Relaxed point defects in Cd4Te3Se (Pmm2)

Each is one defect in a periodic cell, named by the atoms that it adds and removes. Nearby atoms may have rearranged, and its site needn't be the most stable one. Unless it was free, the lattice is the bulk crystal's, which may come from another functional.

Sn in place of one Te atom (Cd24Se6SnTe17, charge +2), relaxed in r2SCAN+rVV10:
48
Lattice="0 9.0836 -6.3939 0 9.0836 6.3939 13.615 0 0" pbc="T T T"
Cd 9.049 9.21 -6.302
Te 6.796 9.18 -4.642
Te 11.459 8.988 -4.503
Te 2.095 9.078 -4.538
Cd 2.635 11.7 -3.446
Cd 11.307 11.887 -3.441
Cd 6.811 6.71 -3.273
Cd 11.325 6.5 -3.062
Cd 2.297 6.581 -3.067
Cd 6.872 11.558 -3.11
Sn 13.557 10.333 -2.722
Te 4.603 6.815 -1.553
Te 9.012 6.82 -1.567
Te 9.252 11.464 -1.589
Te 13.611 15.594 -1.634
Te 13.609 2.128 -1.474
Te 4.506 2.42 -1.536
Te 9.107 2.393 -1.514
Te 0.015 6.344 -1.513
Te 4.543 11.457 -1.489
Te 4.507 15.961 -1.47
Te 9.122 15.957 -1.456
Cd 0.018 8.874 -0.31
Cd 13.539 17.907 -0.063
Cd 4.601 0.142 0.037
Cd 9.127 9.125 0.007
Cd 4.533 9.089 0.067
Cd 4.631 4.64 0.192
Cd 8.885 4.638 0.165
Cd 4.574 13.711 0.2
Cd 9.054 13.66 0.161
Cd 13.598 4.25 0.335
Cd -0.001 13.957 0.587
Se 11.241 4.848 1.437
Te 2.16 9.136 1.541
Te 11.474 9.145 1.525
Se 2.309 4.727 1.554
Te 6.845 9.156 1.646
Se 6.824 13.618 1.627
Se 11.297 13.532 1.653
Se 2.324 13.579 1.668
Se 6.775 4.649 1.769
Cd 2.317 6.859 3.172
Cd 11.292 6.876 3.161
Cd 2.224 11.399 3.219
Cd 11.379 11.379 3.223
Cd 6.819 11.477 3.232
Cd 6.829 6.859 3.283

Sn in place of one Te atom (Cd24Se6SnTe17, charge +4), relaxed in r2SCAN+rVV10:
48
Lattice="0 9.0836 -6.3939 0 9.0836 6.3939 13.615 0 0" pbc="T T T"
Cd 9.059 8.993 -6.236
Te 11.373 9.024 -4.64
Te 6.756 9.067 -4.631
Cd 6.866 6.632 -3.202
Cd 11.253 6.596 -3.204
Cd 11.269 11.447 -3.205
Cd 6.882 11.493 -3.198
Cd 2.245 6.091 -2.847
Cd 2.27 12.073 -2.687
Te 13.541 6.725 -1.575
Te 4.565 6.78 -1.598
Te 13.534 11.342 -1.554
Te 13.588 15.601 -1.59
Te 0.076 2.319 -1.499
Te 4.472 2.377 -1.528
Te 9.061 6.762 -1.516
Te 9.076 11.343 -1.512
Te 4.624 11.394 -1.533
Te 4.536 15.651 -1.543
Te 9.059 15.817 -1.47
Te 9.088 2.245 -1.408
Cd 13.575 9.029 0
Cd 4.573 9.074 0.005
Cd 9.073 9.053 0.068
Cd 9.055 4.561 0.162
Cd 4.74 4.713 0.23
Cd 9.065 13.56 0.168
Cd 13.386 4.648 0.252
Cd 4.627 13.51 0.318
Cd 13.506 13.473 0.286
Sn 2.287 1.876 0.462
Se 2.262 4.476 1.496
Te 2.266 8.986 1.566
Se 2.253 13.539 1.56
Se 6.874 4.539 1.677
Se 11.237 4.501 1.678
Te 6.781 9.031 1.698
Te 11.366 9.009 1.695
Se 11.288 13.546 1.673
Se 6.855 13.571 1.689
Cd 2.265 11.342 2.998
Cd 7.043 11.397 3.12
Cd 11.137 11.378 3.116
Cd 11.246 6.646 3.206
Cd 6.857 6.677 3.221
Cd 2.267 6.86 3.301
Cd 12.967 8.906 5.954
Cd 5.157 8.97 5.965

Sn in place of one Te atom (Cd24Se6SnTe17, charge +3, atomic moments summing to 0.5 μB), relaxed in r2SCAN+rVV10:
48
Lattice="0 9.0836 -6.3939 0 9.0836 6.3939 13.615 0 0" pbc="T T T"
Te 11.434 9.014 -4.614
Te 2.104 9.084 -4.587
Te 6.796 9.173 -4.616
Cd 2.789 11.648 -3.514
Cd 11.066 11.696 -3.479
Cd 6.814 6.696 -3.261
Cd 11.254 6.535 -3.102
Cd 2.357 6.585 -3.102
Cd 6.86 11.572 -3.115
Sn 13.558 10.102 -2.779
Te 0.002 6.468 -1.591
Te 0.001 15.637 -1.632
Te -0.001 2.227 -1.527
Te 4.515 2.43 -1.527
Te 9.093 2.415 -1.526
Te 4.611 6.8 -1.545
Te 9.008 6.804 -1.541
Te 4.567 11.459 -1.467
Te 9.173 11.45 -1.514
Te 4.519 15.93 -1.488
Te 9.103 15.924 -1.489
Cd 4.703 0.117 -0.044
Cd 8.924 0.108 -0.018
Cd 0.006 8.767 -0.021
Cd 4.579 9.08 0.031
Cd 9.062 9.099 0.019
Cd 4.625 4.635 0.209
Cd 8.944 4.624 0.195
Cd 4.578 13.717 0.211
Cd 9.047 13.69 0.186
Cd 0 4.349 0.27
Cd 0.006 13.992 0.579
Se 11.302 4.732 1.516
Se 2.293 4.697 1.569
Te 2.247 9.138 1.577
Te 11.386 9.137 1.581
Se 6.82 13.626 1.63
Se 11.304 13.559 1.642
Se 6.794 4.634 1.743
Te 6.824 9.156 1.679
Se 2.323 13.587 1.656
Cd 2.326 6.824 3.185
Cd 11.292 6.818 3.175
Cd 2.255 11.426 3.218
Cd 11.355 11.421 3.224
Cd 6.808 11.498 3.224
Cd 6.817 6.829 3.252
Cd 13.57 8.915 6.241

Sn in place of one Te atom (Cd24Se6SnTe17, charge +1, atomic moments summing to 0.5 μB), relaxed in r2SCAN+rVV10:
48
Lattice="0 9.0836 -6.3939 0 9.0836 6.3939 13.615 0 0" pbc="T T T"
Te 2.244 9.1 -4.807
Te 6.811 9.102 -4.756
Te 11.387 9.089 -4.802
Cd 11.411 11.549 -3.401
Cd 2.207 11.57 -3.416
Cd 6.794 6.695 -3.31
Cd 2.33 6.815 -3.179
Cd 6.815 11.47 -3.212
Cd 11.249 6.829 -3.143
Te 4.448 11.432 -1.655
Sn 0.023 12.187 -1.696
Te 0.016 15.35 -1.692
Te 4.588 2.324 -1.555
Te 4.593 6.768 -1.579
Te 8.984 6.761 -1.555
Te 13.607 6.751 -1.612
Te 9.176 11.423 -1.641
Te 4.509 15.833 -1.583
Te 9.108 15.815 -1.577
Te 8.994 2.307 -1.542
Cd 4.588 9.114 -0.091
Cd 9.031 9.108 -0.068
Cd 0.01 17.821 -0.076
Cd 9.065 18.136 -0.018
Cd 0.011 4.45 0.079
Cd 9 4.536 0.147
Cd 4.652 4.553 0.135
Cd 4.486 13.604 0.14
Cd 9.061 13.591 0.157
Cd 13.613 8.755 0.283
Cd 13.542 13.225 0.797
Se 2.319 4.626 1.424
Se 11.326 4.609 1.446
Se 6.775 13.619 1.545
Te 6.802 9.106 1.623
Te 2.339 9.171 1.637
Se 6.819 4.564 1.665
Te 11.279 9.151 1.658
Se 2.333 13.682 1.759
Se 11.188 13.679 1.814
Cd 2.302 6.714 3.071
Cd 11.328 6.697 3.097
Cd 6.792 11.487 3.114
Cd 6.81 6.743 3.193
Cd 2.296 11.509 3.275
Cd 11.293 11.484 3.304
Te 13.611 11.209 4.851
Cd 4.561 9.071 6.367

Sn in place of one Te atom (Cd48Se12SnTe35, atomic moments summing to 1.1 μB), relaxed in r2SCAN+rVV10:
96
Lattice="0 9.0836 -12.7877 0 -9.0836 -12.7877 -13.615 9.0836 0" pbc="T T T"
Se -6.808 4.536 -23.94
Cd -2.152 2.393 -22.541
Cd -6.766 2.371 -22.392
Cd -11.374 6.71 -22.376
Cd -6.811 6.702 -22.397
Te -4.432 2.345 -20.799
Te -0.005 -2.266 -20.687
Sn 0.001 2.347 -20.747
Te -9.084 6.737 -20.745
Cd -4.544 0.022 -19.238
Cd -9.082 9.105 -19.239
Cd -0.012 0.087 -19.062
Cd -0.003 -4.534 -18.999
Cd -9.075 4.538 -18.991
Cd -4.54 4.514 -19.004
Cd -0.003 4.376 -18.821
Te -6.807 0.005 -17.561
Se -11.346 4.531 -17.57
Se -6.804 4.526 -17.569
Te -6.817 9.089 -17.562
Te -2.332 -0.003 -17.492
Se -2.323 4.529 -17.502
Te -11.298 9.08 -17.499
Cd -2.289 -2.403 -16.008
Cd -11.348 2.358 -16.036
Cd -6.808 2.369 -16.012
Cd -2.293 2.37 -15.954
Cd -11.334 6.683 -16.01
Cd -6.805 6.704 -16.035
Cd -2.289 6.71 -15.998
Cd -11.33 11.45 -15.957
Te -0.004 -6.75 -14.378
Te -4.561 -2.341 -14.358
Te -0.004 -2.327 -14.38
Te -9.087 2.334 -14.366
Te -9.061 6.744 -14.359
Te -0.004 6.709 -14.37
Te -4.565 2.34 -14.31
Te -0.003 2.342 -14.324
Te -4.558 6.729 -14.347
Te -9.058 11.423 -14.313
Cd -9.067 -0.008 -12.83
Cd -4.545 -0.014 -12.79
Cd -0.002 -0.011 -12.797
Cd -9.076 9.071 -12.792
Cd -4.552 9.078 -12.829
Cd -4.566 -4.544 -12.616
Cd -0.003 -4.534 -12.642
Cd -9.054 4.541 -12.619
Cd -4.537 4.547 -12.564
Cd -0.003 4.545 -12.568
Cd -9.085 13.629 -12.566
Se -2.281 -4.498 -11.236
Te -11.348 -0.043 -11.194
Se -6.813 4.536 -11.153
Se -11.338 4.585 -11.239
Te -2.271 9.049 -11.193
Te -6.822 -0.006 -11.137
Te -2.267 -0.014 -11.127
Se -2.266 4.545 -11.135
Te -11.352 9.071 -11.126
Te -6.799 9.079 -11.138
Se -11.355 13.627 -11.135
Cd -11.474 2.389 -9.76
Cd -2.247 -2.395 -9.6
Cd -6.854 2.372 -9.604
Cd -2.274 2.37 -9.6
Cd -11.37 6.686 -9.603
Cd -6.811 6.702 -9.611
Cd -2.25 6.715 -9.59
Cd -11.347 11.453 -9.599
Te -4.536 -2.357 -7.961
Te -9.19 2.344 -8.015
Te -4.568 2.339 -7.961
Te -9.085 6.723 -7.96
Te -4.54 6.739 -7.956
Te -9.052 11.422 -7.96
Te -0.001 -2.507 -7.904
Te -0.004 2.314 -7.938
Cd -0.004 -0.086 -6.453
Cd -4.543 -0.01 -6.43
Cd -9.08 9.071 -6.43
Cd -9.081 4.51 -6.217
Cd -4.546 4.538 -6.203
Te -2.27 -0.024 -4.774
Se -6.817 4.525 -4.783
Se -2.275 4.53 -4.782
Te -11.354 9.061 -4.773
Se -11.299 4.528 -4.714
Cd -6.812 2.369 -3.225
Cd -2.273 2.356 -3.25
Cd -11.333 6.71 -3.21
Cd -6.815 6.702 -3.249
Te -4.534 2.335 -1.578
Te -9.062 6.727 -1.562
Cd -0.003 -0.02 -0.069

Sn in place of one Te atom (Cd48Se12SnTe35, charge -1, atomic moments summing to 0.6 μB), relaxed in r2SCAN+rVV10:
96
Lattice="0 9.0836 -12.7877 0 -9.0836 -12.7877 -13.615 9.0836 0" pbc="T T T"
Se -6.824 4.547 -23.94
Cd -6.782 2.391 -22.367
Cd -2.104 2.604 -22.414
Cd -11.372 6.668 -22.384
Cd -6.811 6.712 -22.393
Te -4.473 2.385 -20.774
Sn -0.006 2.331 -20.688
Te -9.085 6.73 -20.736
Te -13.606 6.75 -20.699
Cd -4.474 0.057 -19.21
Cd -9.076 9.087 -19.203
Cd -13.418 9.17 -19.204
Cd -0.006 -4.544 -18.989
Cd -9.094 4.536 -18.972
Cd -4.571 4.546 -18.976
Cd -0.183 4.374 -18.931
Te -6.786 0.023 -17.573
Te -2.194 0.022 -17.57
Se -11.357 4.511 -17.539
Se -6.835 4.551 -17.537
Te -6.796 9.083 -17.541
Se -2.392 4.607 -17.441
Te -11.254 9.023 -17.429
Cd -2.27 -2.327 -16.034
Cd -11.357 2.337 -16.003
Cd -6.807 2.376 -16.001
Cd -2.286 2.371 -16.009
Cd -6.813 6.717 -15.991
Cd -11.343 11.473 -16.016
Cd -11.324 6.637 -15.947
Cd -2.31 6.781 -15.943
Te -4.561 -2.3 -14.391
Te -0.009 -6.74 -14.339
Te -0.012 -2.341 -14.349
Te -9.079 2.336 -14.347
Te -4.549 2.362 -14.324
Te -0.004 2.351 -14.349
Te -9.054 6.711 -14.298
Te -0.006 6.748 -14.341
Te -4.576 6.783 -14.29
Te -9.078 11.415 -14.331
Cd -9.057 -0.034 -12.852
Cd -4.544 0.011 -12.803
Cd -13.613 9.09 -12.811
Cd -9.087 9.075 -12.787
Cd -4.526 9.127 -12.753
Cd -0.044 9.083 -12.787
Cd -4.599 -4.496 -12.642
Cd -0.012 4.546 -12.585
Cd -13.608 4.551 -12.579
Cd -4.537 4.56 -12.561
Cd -9.088 13.619 -12.583
Cd -9.082 4.512 -12.547
Se -2.323 -4.413 -11.262
Te -11.327 -0.101 -11.215
Se -11.348 4.491 -11.153
Se -11.355 13.591 -11.156
Te -6.817 0.001 -11.142
Te -2.27 0.038 -11.144
Se -6.805 4.532 -11.128
Se -2.267 4.589 -11.135
Te -11.36 9.037 -11.123
Te -6.822 9.099 -11.116
Te -2.271 9.173 -11.091
Cd -11.508 2.236 -9.654
Cd -2.239 -2.338 -9.602
Cd -6.847 2.367 -9.579
Cd -2.27 2.412 -9.607
Cd -11.392 6.643 -9.59
Cd -6.81 6.711 -9.593
Cd -2.235 6.779 -9.6
Cd -11.355 11.425 -9.609
Te -4.536 -2.333 -7.957
Te -9.158 2.319 -7.984
Te -4.547 2.357 -7.951
Te -9.092 6.715 -7.952
Te -0.016 -2.414 -7.905
Te -0.005 2.332 -7.945
Te -4.528 6.775 -7.948
Te -9.082 11.424 -7.95
Cd -13.612 9.042 -6.456
Cd -4.526 0.008 -6.416
Cd -9.077 9.066 -6.424
Cd -9.133 4.5 -6.196
Cd -4.545 4.568 -6.201
Te -2.254 0.028 -4.752
Se -11.392 4.537 -4.772
Se -6.83 4.529 -4.794
Se -2.279 4.564 -4.765
Te -11.35 9.06 -4.759
Cd -6.819 6.715 -3.274
Cd -6.821 2.379 -3.223
Cd -2.273 2.403 -3.221
Cd -11.357 6.674 -3.231
Te -4.55 2.356 -1.565
Te -9.066 6.706 -1.591
